Relaxed structures: R-3m Bi4Se3(0001) on Im-3m W(110)

3 cells of Bi4Se3(0001) on 7 of W(110), with [1-210] along [1-10]; the film is strained by +4.5% and −0.4% in the plane and −3.0% along its normal. The learned potential PET-MAD placed the film on the substrate, for up to three pairs of terminations. DFT then relaxed up to 6 Å on each side of the interface, with the rest of the substrate held and the rest of the film rigid, and the same atoms of each slab alone.

The interface (12 Bi, 9 Se and 42 W atoms), relaxed in r2SCAN+rVV10:
63
Lattice="-3.6475 2.5792 0 -8.2069 -7.7376 0 0 0 38.4" pbc="T T F"
W -10.03 -6.445 7.179
W -7.294 -6.445 7.179
W -8.206 -3.866 7.179
W -5.47 -3.866 7.179
W -6.382 -1.287 7.179
W -3.647 -1.287 7.179
W -4.559 1.292 7.179
W -8.206 -7.736 9.33
W -9.118 -5.157 9.33
W -6.382 -5.157 9.33
W -7.294 -2.578 9.33
W -4.558 -2.578 9.33
W -5.47 0.001 9.33
W -2.734 0.001 9.33
W -7.295 -6.448 11.557
W -8.207 -3.869 11.557
W -5.471 -3.869 11.557
W -6.383 -1.29 11.557
W -3.648 -1.29 11.557
W -4.559 1.29 11.557
W -1.824 1.29 11.557
W -8.206 -7.727 13.809
W -9.111 -5.153 13.802
W -6.387 -5.157 13.8
W -7.296 -2.578 13.811
W -4.559 -2.582 13.785
W -5.472 0.005 13.803
W -2.737 0.011 13.782
W -7.287 -6.432 16.048
W -8.205 -3.871 16.049
W -6.376 -1.311 16.012
W -3.654 -1.279 16.015
W -4.577 1.328 15.993
W -10.043 -6.42 16.051
W -5.458 -3.888 16.053
W -2.8 0.041 18.129
W -4.522 -2.608 18.176
W -5.476 0.017 18.233
W -9.09 -5.153 18.265
W -6.354 -5.126 18.259
W -7.257 -2.579 18.332
W -0.051 0.012 18.309
Se -5.48 -1.548 20.21
Se -1.731 -0.899 20.17
Se -10.567 -5.197 20.437
Bi -7.665 -4.977 20.901
Bi -4.724 -4.399 20.911
Bi -3.495 0.367 22.43
Se -1.039 0.152 23.716
Se -4.913 -1.495 23.842
Se -8.977 -3.287 24.004
Bi -10.366 -5.303 25.619
Bi -6.414 -3.583 25.619
Bi -2.463 -1.864 25.619
Se -7.86 -5.627 27.075
Se -7.556 -1.329 27.075
Se -3.605 0.391 27.075
Bi -9.011 -3.388 29.564
Bi -5.059 -1.668 29.564
Bi -1.108 0.051 29.564
Bi -10.454 -5.429 31.265
Bi -6.503 -3.709 31.265
Bi -2.551 -1.99 31.265

The strained slab of R-3m Bi4Se3(0001) alone (12 Bi and 9 Se atoms), relaxed in r2SCAN+rVV10:
21
Lattice="-3.6475 2.5792 0 -8.2069 -7.7376 0 0 0 24" pbc="T T F"
Se -10.315 -5.195 6.623
Se -6.364 -3.476 6.623
Se -2.412 -1.756 6.623
Bi -7.787 -5.492 8.04
Bi -7.483 -1.193 8.04
Bi -3.531 0.526 8.04
Se -8.942 -3.255 9.897
Se -4.991 -1.535 9.897
Se -1.039 0.184 9.897
Bi -10.367 -5.271 11.698
Bi -6.415 -3.551 11.698
Bi -2.464 -1.832 11.698
Se -7.862 -5.595 13.154
Se -7.558 -1.297 13.154
Se -3.606 0.423 13.154
Bi -9.012 -3.356 15.643
Bi -5.06 -1.636 15.643
Bi -1.109 0.083 15.643
Bi -10.456 -5.397 17.344
Bi -6.504 -3.678 17.344
Bi -2.553 -1.958 17.344

The interface (12 Bi, 9 Se and 42 W atoms), relaxed in r2SCAN+rVV10:
63
Lattice="-3.6475 2.5792 0 -8.2069 -7.7376 0 0 0 38.4" pbc="T T F"
W -10.03 -6.445 7.088
W -7.294 -6.445 7.088
W -8.206 -3.866 7.088
W -5.47 -3.866 7.088
W -6.382 -1.287 7.088
W -3.647 -1.287 7.088
W -4.559 1.292 7.088
W -8.206 -7.736 9.239
W -9.118 -5.157 9.239
W -6.382 -5.157 9.239
W -7.294 -2.578 9.239
W -4.558 -2.578 9.239
W -5.47 0.001 9.239
W -2.734 0.001 9.239
W -7.295 -6.448 11.467
W -8.207 -3.869 11.467
W -5.471 -3.869 11.467
W -6.383 -1.29 11.467
W -3.648 -1.29 11.467
W -4.559 1.29 11.467
W -1.824 1.29 11.467
W -11.85 -5.159 13.708
W -9.114 -5.158 13.706
W -6.38 -5.156 13.708
W -7.291 -2.579 13.708
W -4.556 -2.579 13.707
W -5.472 0.002 13.712
W -2.735 0.002 13.704
W -7.284 -6.444 15.94
W -8.199 -3.875 15.949
W -5.466 -3.87 15.948
W -6.375 -1.283 15.945
W -4.558 1.287 15.939
W -10.022 -6.442 15.951
W -3.645 -1.287 15.957
W -11.83 -5.16 18.121
W -9.109 -5.163 18.135
W -6.381 -5.155 18.121
W -7.273 -2.587 18.136
W -4.55 -2.593 18.122
W -5.481 0.026 18.148
W -2.723 0.023 18.116
Bi -4.062 -1.044 20.612
Bi -8.453 -7.106 20.849
Bi -8.374 -2.614 20.775
Bi -9.548 -4.816 22.517
Bi -5.773 -2.868 22.463
Bi -1.703 -1.461 22.555
Se -7.157 -5.142 24.798
Se -6.968 -0.828 24.811
Se -2.958 0.856 24.765
Bi -8.634 -7.169 26.303
Bi -8.33 -2.871 26.303
Bi -4.378 -1.151 26.303
Se -9.774 -4.912 28.078
Se -5.823 -3.192 28.078
Se -1.871 -1.472 28.078
Bi -7.26 -5.228 29.936
Bi -6.956 -0.93 29.936
Bi -3.004 0.79 29.936
Se -8.697 -7.257 31.345
Se -8.393 -2.958 31.345
Se -4.442 -1.239 31.345

The strained slab of R-3m Bi4Se3(0001) alone (12 Bi and 9 Se atoms), relaxed in r2SCAN+rVV10:
21
Lattice="-3.6475 2.5792 0 -8.2069 -7.7376 0 0 0 24" pbc="T T F"
Bi -8.525 -7.04 6.681
Bi -8.221 -2.741 6.68
Bi -4.269 -1.021 6.681
Bi -9.658 -4.779 8.359
Bi -5.707 -3.059 8.359
Bi -1.755 -1.34 8.36
Se -7.167 -5.124 10.83
Se -6.863 -0.826 10.83
Se -2.911 0.894 10.83
Bi -8.605 -7.159 12.301
Bi -8.3 -2.861 12.301
Bi -4.349 -1.141 12.301
Se -9.745 -4.902 14.076
Se -5.793 -3.182 14.076
Se -1.842 -1.463 14.076
Bi -7.231 -5.218 15.934
Bi -6.927 -0.92 15.934
Bi -2.975 0.8 15.934
Se -8.668 -7.247 17.343
Se -8.364 -2.948 17.343
Se -4.412 -1.229 17.343
